Relaxed surfaces of NaErP2S6 (P-1)

Miller indices refer to the conventional cell with roughly a = 7.0 Å, b = 7.2 Å, c = 9.2 Å, alpha = 86.5°, beta = 88.0°, gamma = 87.7°. A slab's termination, or an adsorbate's site, needn't be the most stable one. Unless it was free, the lattice is the bulk crystal's, which may come from another functional.

A (011) slab (4 Er, 4 Na, 8 P and 24 S atoms), relaxed in r2SCAN:
40
Lattice="6.9006 0 0 -0.0479 11.2867 0 0 0 25.4053" pbc="T T F"
S 4.892 7.214 7.82
S 6.138 4.187 8.013
Na 0.255 9.215 8.241
S 2.777 2.555 8.43
S 3.051 10.108 8.406
S 5.946 0.821 8.488
P 3.501 8.199 8.883
S 1.918 6.946 9.073
P 6.341 2.635 9.26
Er 3.899 4.946 9.342
P 1.547 2.644 10.027
Er 4.213 0.33 10.552
S 6.005 9.529 10.76
P 4.404 8.292 10.921
S 5.22 2.925 10.969
S 1.808 4.339 11.075
S 1.655 0.988 11.2
S 4.853 6.4 11.457
Na 0.789 7.138 11.909
S 3.02 9.256 12.066
S 5.203 0.319 13.34
Na 0.534 2.436 13.496
S 3.37 3.174 13.948
S 6.568 8.587 14.205
S 6.415 5.235 14.331
S 3.004 6.649 14.436
P 3.819 1.283 14.484
S 2.218 0.045 14.646
Er 4.01 9.244 14.853
P 6.677 6.93 15.378
Er 4.325 4.629 16.063
P 1.883 6.939 16.146
S 6.306 2.629 16.332
P 4.723 1.375 16.522
S 2.277 8.754 16.917
S 5.446 7.019 16.975
S 5.125 10.753 16.999
Na 1.068 0.359 17.164
S 2.086 5.387 17.392
S 3.332 2.36 17.586
